Relaxed structures: amorphous Hf58Sr31Ta11 oxide

A learned potential made each cell by melting and quenching, and DFT then relaxed it at 0 K.

A cell of the glass, with its volume free (Hf21O63Sr11Ta4), relaxed in r2SCAN+rVV10:
99
Lattice="10.9929 0 0 0 10.9929 0 0 0 10.9929" pbc="T T T"
Hf 4.574 0.632 0.047
Sr 1.069 1.153 0.037
Hf 0.229 6.323 0.124
O 8.004 2.786 0.4
O 6.224 4.818 0.394
O 9.553 5.214 0.532
O 6.295 7.708 0.495
O 6.436 10.769 0.545
O 9.625 0.777 0.614
Hf 7.685 6.267 0.558
Sr 4.16 6.214 0.699
O 5.447 2.376 1.03
O 1.387 9.968 1.173
Hf 9.842 2.955 1.377
O 8.729 7.559 1.84
O 3.679 0.675 1.948
O 2.195 4.384 1.888
Sr 10.117 9.655 1.898
Hf 3.636 2.97 2.042
Hf 6.693 3.469 2.151
O 3.596 7.887 2.206
O 0.204 6.546 2.298
O 0.35 1.852 2.386
O 7.773 5.264 2.372
Sr 6.521 9.046 2.49
Hf 2.776 9.699 2.51
O 4.885 4.345 2.661
O 8.387 2.593 3.024
O 10.188 4.308 3.043
Ta 9.325 6.223 3.132
O 5.87 2.004 3.542
Hf 1.237 5.114 3.463
O 8.204 10.497 3.617
O 4.6 9.777 3.793
O 5.817 7.111 3.854
O 3.068 2.407 3.984
O 2.216 10.975 4.025
O 2.088 8.519 4.142
Hf 4.297 0.716 4.247
Hf 1.017 1.618 4.22
Hf 3.875 7.45 4.192
Hf 7.651 1.306 4.432
O 2.849 5.766 4.429
O 8.792 7.632 4.381
O 10.718 9.786 4.416
O 8.296 5.179 4.674
O 0.881 3.568 4.769
O 10.698 5.793 4.923
Ta 9.599 3.748 5.034
O 10.075 1.777 5.068
Hf 8.912 9.535 5.266
O 5.981 0.457 5.433
Hf 7.073 6.677 5.385
O 7.955 2.903 5.717
Hf 1.262 9.506 5.721
Sr 3.832 4.013 5.789
O 7.009 8.754 5.868
O 4.043 8.212 6.068
O 3.674 0.159 6.177
O 8.352 0.292 6.175
O 1.062 0.647 6.17
O 5.561 5.723 6.419
Hf 5.289 9.734 6.402
O 0.746 7.618 6.644
O 10.149 4.095 6.837
Ta 0.296 5.806 6.888
O 10.233 9.85 6.984
Hf 10.126 0.86 7.122
O 1.976 5.105 7.1
O 8.007 6.547 7.154
Sr 6.649 1.662 7.486
O 3.347 2.386 7.611
O 2.111 9.708 7.688
Ta 2.46 0.716 7.773
Sr 3.299 6.987 7.942
O 5.583 10.189 8.248
Hf 6.434 5.838 8.287
O 0.729 1.361 8.496
O 6.788 3.855 8.639
Sr 9.351 8.115 8.635
O 8.858 1.414 8.686
O 10.845 5.885 8.763
O 5.46 7.521 8.861
Sr 9.201 3.985 9.218
O 4.448 4.958 9.185
Sr 2.055 3.904 9.284
O 2.998 0.425 9.609
O 7.957 6.261 9.617
O 5.936 1.512 9.717
O 7.98 9.789 9.768
Hf 6.053 9.104 9.992
Hf 5.436 3.462 10.125
Sr 2.008 9.035 10.071
O 2.089 6.473 10.386
Hf 7.992 0.753 10.49
O 10.707 8.099 10.689
O 0.081 3.312 10.832
O 3.436 2.727 10.893
O 4.273 9.583 10.902

A cell of the glass, with its volume free (Hf21O63Sr11Ta4), relaxed in r2SCAN+rVV10:
99
Lattice="11.1705 0 0 0 11.1705 0 0 0 11.1705" pbc="T T T"
Ta 7.708 5.286 0.019
O 0.676 3.064 0.063
O 9.438 4.759 0.432
Sr 6.405 9.015 0.499
O 8.103 7.12 0.64
O 0.377 9.46 0.698
O 3.011 9.303 0.845
O 5.766 1.464 0.955
O 6.175 5.479 1.246
O 2.306 6.787 1.19
O 3.168 2.837 1.271
Hf 4.284 6.4 1.347
Hf 5.323 3.519 1.409
Sr 3.239 0.383 1.731
O 8.793 9.343 1.654
Ta 1.387 8.443 1.775
O 8.111 0.849 1.996
Sr 10.204 2.91 2.043
O 11.052 7.161 2.136
Hf 9.054 7.494 2.406
O 4.951 7.873 2.42
O 5.387 10.505 2.45
O 7.028 3.21 2.572
O 4.142 4.871 2.681
O 10.765 0.528 2.886
Hf 6.364 1.072 2.993
O 0.969 4.167 3.012
Hf 9.126 10.601 3.143
O 4.637 2.138 3.178
Hf 2.73 3.42 3.241
O 1.732 9.318 3.388
O 8.716 5.658 3.648
O 7.395 7.907 3.598
Hf 5.692 9.047 3.827
O 2.062 1.574 3.924
O 9.828 8.794 4.01
O 7.183 10.637 4.238
Hf 7.695 3.668 4.372
O 9.581 2.835 4.512
Sr 0.278 5.976 4.468
Hf 0.401 0.789 4.709
O 2.832 6.884 4.743
O 6.797 1.926 4.904
O 6.153 4.96 4.862
O 4.215 9.749 5.023
Hf 7.515 6.542 5.087
O 3.326 3.963 5.167
O 9.627 11.109 5.246
Hf 2.403 8.79 5.327
Sr 4.048 1.062 5.414
Hf 4.321 5.715 5.389
O 5.68 7.448 5.46
O 1.344 10.609 5.817
O 0.526 7.933 6.116
Hf 9.783 9.147 6.058
Hf 7.601 0.442 6.231
O 8.264 4.551 6.256
O 8.852 7.351 6.282
O 0.308 1.796 6.497
Hf 9.906 3.178 6.499
O 0.009 4.704 6.491
O 7.992 9.761 6.897
O 5.751 0.39 7.066
O 8.434 1.912 7.21
Sr 2.09 3.61 7.217
O 2.966 8.538 7.224
Sr 5.482 9.083 7.292
O 4.276 5.592 7.414
O 3.033 0.718 7.546
O 10.84 9.765 7.699
Hf 1.078 0.271 7.913
Sr 9.515 5.933 8.051
Hf 1.036 8.236 8.1
Sr 6.675 3.55 8.246
O 10.007 3.586 8.658
O 4.184 2.928 8.85
Hf 4.574 0.877 8.884
O 1.348 2.109 8.985
O 10.63 0.575 9.246
O 1.713 9.896 9.184
O 10.855 7.391 9.297
O 6.477 1.47 9.44
O 2.084 4.695 9.415
O 7.474 5.626 9.371
Hf 3.725 5.792 9.354
O 2.374 7.29 9.436
O 4.86 10.002 9.484
Ta 10.718 2.351 9.851
Hf 3.282 9.005 10.126
Sr 9.867 9.638 10.218
Hf 2.735 2.928 10.446
O 3.341 0.972 10.485
O 4.638 7.317 10.58
O 7.717 10.715 10.687
O 9.233 1.993 11.029
O 6.9 3.477 11.042
O 4.164 4.644 11.007
Ta 7.41 1.312 11.076
Sr 0.476 5.738 11.091

A cell of the glass, with its volume free (Hf21O64Sr12Ta4), relaxed in r2SCAN+rVV10:
101
Lattice="11.344 0 0 0 11.344 0 0 0 11.344" pbc="T T T"
O 1.523 2.426 0.015
O 8.892 7.998 0.028
O 10.99 9.22 0.106
O 7.732 10.93 0.223
O 2.288 5.351 0.406
O 10.337 5.181 0.464
Hf 3.495 6.809 0.458
O 5.128 0.066 0.86
Hf 0.335 1.153 0.909
O 1.871 10.99 0.907
Ta 9.013 3.91 0.957
Hf 9.242 9.906 1.155
O 7.372 2.454 1.286
O 10.123 2.437 1.384
Sr 5.435 4.018 1.353
Sr 7.021 7.121 1.545
O 0.375 7.283 1.566
O 2.927 8.451 1.621
Hf 1.038 9.334 1.591
Hf 6.756 0.716 1.839
O 10.796 10.831 1.989
O 7.98 4.954 2.137
O 4.665 6.476 2.145
Sr 1.673 3.839 2.225
O 8.816 8.574 2.527
O 1.165 1.543 2.726
O 8.234 11.091 2.824
Sr 3.296 0.202 2.918
O 3.919 2.853 2.855
O 5.887 9.042 3.042
Hf 4.197 7.992 3.405
O 10.975 5.21 3.47
Ta 0.478 6.836 3.488
O 0.595 8.998 3.502
O 5.899 0.938 3.656
O 2.269 6.448 3.759
Hf 7.696 9.399 3.982
Sr 10.983 0.632 4.223
O 3.059 9.386 4.342
Hf 4.727 2.386 4.554
Sr 8.701 5.2 4.608
O 7.648 7.509 4.642
O 6.804 3.429 4.824
O 4.806 7.168 5.112
Sr 7.949 1.368 5.192
O 9.228 10.223 5.242
O 3.314 1.245 5.315
O 0.06 7.398 5.263
Hf 1.402 9.114 5.415
O 10.069 2.653 5.493
O 4.306 4.026 5.636
O 1.187 10.996 5.754
O 6.708 9.789 5.95
Sr 2.9 5.82 6.125
Hf 6.381 7.645 6.226
Hf 6.06 4.032 6.547
O 6.915 5.763 6.632
O 5.804 1.701 6.686
Hf 2.428 0.68 7.031
O 9.577 4.948 6.969
O 2.153 8.076 6.986
Ta 10.931 3.348 7.056
Ta 9.004 9.85 7.115
O 0.83 1.918 7.285
O 0.948 4.693 7.308
O 10.877 9.558 7.332
O 4.077 10.543 7.335
O 8.216 0.25 7.415
O 8.315 8.076 7.366
Hf 6.001 11.122 7.427
Sr 11.079 6.904 7.539
O 4.988 7.801 7.809
O 7.011 3.443 8.302
O 4.574 4.585 8.26
O 3.38 1.908 8.404
Hf 3.283 8.938 8.476
O 9.976 3.109 8.669
Hf 8.563 4.778 8.731
O 1.814 10.54 8.651
O 6.765 9.725 8.765
Hf 5.167 2.589 8.99
Hf 5.135 6.258 9.19
O 7.133 6.264 9.206
O 9.3 9.718 9.212
O 5.924 0.71 9.353
O 9.617 6.433 9.428
Hf 0.006 9.936 9.439
Hf 7.951 8.105 9.542
O 0.566 7.92 9.635
Sr 8.688 1.258 9.721
Sr 2.133 3.965 9.699
O 3.378 7.22 9.743
O 4.043 9.836 10.113
O 10.875 0.3 10.456
Sr 3.169 0.72 10.618
O 8.305 3.85 10.572
Hf 5.88 10.27 10.616
O 4.525 2.92 10.73
O 6.373 8.352 10.863
O 5.15 5.815 11.096
Hf 10.69 7.079 11.082

A cell of the glass, with its volume free (Hf21O63Sr11Ta4), relaxed in r2SCAN+rVV10:
99
Lattice="11.1663 0 0 0 11.1663 0 0 0 11.1663" pbc="T T T"
O 2.981 10.568 0.02
Sr 1.082 1.491 0.32
Hf 5.959 1.752 0.286
O 4.985 5.864 0.267
O 0.295 6.875 0.26
Hf 9.248 6.803 0.414
Hf 8.723 10.085 0.358
Sr 3.431 4.127 0.525
O 7.342 6.586 0.987
O 7.667 0.646 1.075
Hf 5.511 7.69 1.069
O 10.122 2.299 1.221
O 6.747 9.366 1.169
O 5.795 3.43 1.341
O 9.219 4.925 1.289
O 9.528 8.462 1.447
Hf 1.667 7.266 1.76
O 3.616 7.983 1.756
O 1.111 9.279 1.855
O 5.371 0.861 2.088
O 2.121 5.385 2.16
Sr 3.122 10.577 2.45
O 9.137 10.614 2.532
Hf 8.971 1.557 2.636
Hf 7.381 5.213 2.554
O 1.413 1.299 2.693
O 7.856 3.188 2.719
Hf 6.787 10.575 2.829
Sr 11.075 4.644 3.035
O 5.87 6.998 3.02
Hf 10.664 9.119 3.038
O 0.38 7.195 3.25
Hf 5.896 2.579 3.325
O 3.855 3.171 3.285
Sr 3.91 5.652 3.741
O 8.725 5.903 3.795
O 7.355 0.993 3.944
O 6.116 4.488 4.03
O 5.085 10.272 4.065
O 10.084 2.058 4.242
O 7.426 9.148 4.247
O 0.06 10.664 4.306
Ta 0.697 1.286 4.419
Hf 5.616 8.26 4.678
O 1.277 3.244 4.766
O 9.878 8.509 4.8
O 3.795 7.601 5.046
O 2.64 0.819 5.135
Hf 3.221 2.789 5.064
O 5.195 2.041 5.243
Hf 8.493 7.19 5.326
Sr 8.925 10.711 5.639
O 6.58 6.902 5.774
Hf 5.009 0.164 5.982
O 2.126 9.504 6.062
O 3.668 4.377 6.21
O 0.444 1.25 6.486
Sr 0.244 8.073 6.531
O 5.238 9.323 6.533
Sr 6.181 4.618 6.562
O 9.321 5.869 6.661
Sr 10.265 3.267 7.035
Hf 3.46 8.308 6.961
O 6.661 0.341 7.085
O 2.11 6.809 7.084
O 8.586 8.377 7.2
Hf 1.838 11.135 7.153
O 3.779 0.759 7.452
O 9.135 0.983 7.572
O 7.557 3.025 7.645
Hf 2.934 5.228 7.897
O 4.492 6.768 7.981
O 0.163 10.063 7.962
O 1.051 4.48 8.255
Hf 9.001 6.859 8.441
Ta 7.485 1.421 8.534
O 3.126 9.642 8.526
Sr 6.698 9.336 8.58
O 7.122 6.006 8.824
O 11.003 7.084 8.782
Hf 10.426 0.329 9.022
O 4.519 4.493 9.063
O 1.605 0.729 9.153
O 10.34 2.305 9.511
Hf 3.644 0.334 9.628
O 5.826 0.632 9.588
Ta 5.412 6.151 9.575
O 8.401 10.965 9.612
Ta 0.602 5.54 9.831
O 9.591 5.332 9.909
O 2.417 6.039 9.917
O 8.653 8.156 10.137
O 5.465 8.005 10.173
Sr 1.303 9.077 10.163
O 7.626 2.542 10.318
O 3.953 1.927 10.874
Hf 9.455 3.452 10.904
O 10.596 10.695 10.903
O 0.484 4.075 11.044

A cell of the glass, with its volume free (Hf21O63Sr11Ta4), relaxed in r2SCAN+rVV10:
99
Lattice="11.2069 0 0 0 11.2069 0 0 0 11.2069" pbc="T T T"
O 6.346 8.301 0.019
Hf 0.195 9.875 0.052
Hf 0.597 1.855 0.223
O 7.929 3.104 0.282
O 9.605 5.917 0.549
O 5.77 5.109 0.672
O 5.591 1.941 1.044
O 3.555 7.679 0.995
Sr 3.653 0.505 1.066
O 9.78 9.238 1.088
O 2.03 2.726 1.263
Hf 9.635 4.045 1.325
Hf 10.675 7.419 1.283
Sr 3.203 4.95 1.531
O 1.132 9.184 1.783
Sr 8.777 0.316 1.864
O 10.584 2.222 1.922
Hf 6.513 3.54 1.853
O 1.146 6.574 2.224
Sr 6.047 7.014 2.429
O 8.08 4.666 2.474
Ta 2.54 8.104 2.492
O 1.773 0.716 2.876
O 10.867 4.538 2.977
O 7.42 1.995 3.218
Hf 1.104 2.594 3.162
O 5.21 4.124 3.259
O 10.074 7.593 3.288
O 3.394 9.647 3.304
O 3.76 6.734 3.426
O 2.532 3.955 3.617
O 4.662 1.08 4.048
O 7.212 8.345 4.032
Hf 0.104 6.155 4.121
O 9.241 10.736 4.327
Hf 2.848 0.043 4.443
Hf 4.175 3.039 4.505
Sr 8.927 3.736 4.487
O 1.631 7.667 4.469
Hf 9.006 8.716 4.577
O 11.04 2.408 4.756
Hf 6.691 1.168 4.938
O 2.435 1.964 5.062
Hf 3.181 6.196 5.286
O 9.689 5.928 5.37
O 0.893 10.879 5.398
O 1.251 5.239 5.516
Hf 10.335 0.684 5.623
O 5.185 6.246 5.768
O 8.456 1.765 5.943
O 10.723 8.64 5.919
O 6.258 10.82 5.943
O 5.717 2.626 6.025
O 3.634 4.29 6.017
Hf 1.606 8.938 6.108
Hf 1.597 3.341 6.306
O 3.159 10.314 6.297
O 7.589 4.401 6.399
Sr 5.918 8.491 6.403
O 8.412 8.199 6.552
O 2.805 7.427 6.818
Hf 5.625 4.777 7.021
Hf 8.636 6.117 7.074
O 0.157 2.159 7.198
O 9.801 10.916 7.329
O 2.927 2.377 7.626
Sr 4.795 0.529 7.658
Hf 7.994 2.754 7.718
Ta 9.973 8.93 7.743
O 0.83 9.009 7.935
O 6.794 6.252 8.019
O 1.294 4.449 8.065
O 9.3 4.489 8.248
Sr 1.409 0.315 8.295
O 9.956 7.101 8.356
O 7.157 1.035 8.547
O 4.266 4.904 8.49
O 5.235 8.976 8.747
Hf 10.922 3.413 8.843
O 9.47 2.001 8.906
O 6.588 3.506 8.917
Sr 1.223 6.75 8.903
O 8.029 9.504 8.912
Ta 3.038 3.614 9.232
Hf 8.987 0.125 9.453
O 10.436 9.866 9.453
O 1.378 2.397 9.656
O 4.308 2.484 9.999
Ta 6.418 9.681 10
Sr 4.584 6.829 10.098
O 5.165 0.001 10.209
Sr 7.656 5.406 10.252
Hf 6.279 1.87 10.376
O 2.56 5.05 10.395
O 10.721 3.585 10.838
O 0.487 7.914 10.825
O 1.636 0.091 10.924
O 7.553 0.075 10.906
O 10.248 0.504 11.095

A cell of the glass, with its volume free (Hf21O63Sr11Ta4), relaxed in r2SCAN+rVV10:
99
Lattice="11.0842 0 0 0 11.0842 0 0 0 11.0842" pbc="T T T"
Hf 9.802 5.647 0.144
O 6.38 2.411 0.325
Hf 4.492 6.234 0.399
O 8.769 7.389 0.508
O 3.132 8.027 0.53
Hf 4.473 3.041 0.553
O 0.737 6.44 0.559
O 10.896 0.539 0.724
O 3.066 4.631 0.72
Sr 2.229 0.38 0.801
O 7.995 4.944 0.766
O 9.208 2.421 1.008
O 6.157 7.451 1.132
Sr 9.608 9.629 1.111
O 0.898 2.615 1.401
Hf 1.189 4.613 1.48
O 5.47 4.488 1.797
O 3.92 1.738 1.99
Hf 7.537 3.161 1.953
O 0.691 8.894 1.983
O 10.29 4.847 2.05
Ta 2.02 7.6 2.089
Hf 7.675 6.551 2.236
O 3.938 6.577 2.346
Ta 10.487 1.619 2.449
Sr 5.232 8.891 2.94
O 6.495 1.807 2.993
O 7.937 8.824 2.997
O 9.766 0.017 3.095
O 1.538 5.922 3.112
O 7.723 4.74 3.286
O 2.821 8.682 3.443
O 9.218 2.688 3.531
O 9.283 6.722 3.648
O 0.885 1.4 3.66
Hf 5.018 5.418 3.682
O 6.284 6.887 3.737
Hf 4.611 2.107 3.863
Hf 9.657 4.702 4.071
Sr 0.934 10.154 4.096
O 3.044 3.436 4.297
Sr 7.98 0.884 4.7
O 0.354 3.834 4.695
O 5.638 3.791 4.741
Ta 8.717 8.332 4.658
O 3.347 0.76 4.781
O 3.739 5.967 5.075
Hf 1.931 5.12 5.185
O 10.477 8.662 5.262
Hf 1.761 2.09 5.394
O 5.736 1.412 5.494
O 5.2 9.597 5.501
O 8.081 9.789 5.796
O 7.744 7.286 5.929
Sr 3.329 8.131 5.888
O 1.206 6.765 6.028
O 9.328 5.058 6.062
O 1.616 9.771 6.329
O 0.391 1.132 6.509
Hf 4.62 0.18 6.629
Hf 6.189 3.158 6.58
O 7.981 2.352 6.72
O 1.768 3.859 6.928
Hf 6.518 8.767 6.871
Ta 0.383 8.389 7.022
O 2.911 1.37 7.139
Sr 10.267 3.081 7.24
O 4.372 4.177 7.283
O 5.036 7.492 7.455
Hf 8.573 6.176 7.556
O 6.871 4.91 7.653
O 6.309 10.54 7.742
O 10.304 7.158 7.879
O 5.272 1.88 8.022
O 3.578 10.123 8.009
O 10.89 9.894 8.129
Hf 1.55 11.059 8.083
O 1.855 7.951 8.222
Sr 8.752 10.961 8.246
Hf 5.061 5.725 8.406
O 7.631 7.896 8.448
Hf 3.487 2.777 8.515
Sr 1.222 5.741 8.893
O 1.195 1.735 9.234
O 9.338 2.005 9.283
O 9.238 5.259 9.28
Hf 3.276 8.69 9.514
O 3.528 6.519 9.609
Sr 7.472 3.647 9.718
O 4.624 4.096 9.801
O 1.975 10.137 9.944
Sr 5.798 0.288 10
O 6.119 6.195 10.064
O 5.199 9.012 10.152
O 3.703 1.704 10.289
Hf 7.028 8.147 10.398
O 7.825 9.971 10.476
Hf 10.797 2.189 10.568
O 0.169 4.194 10.619
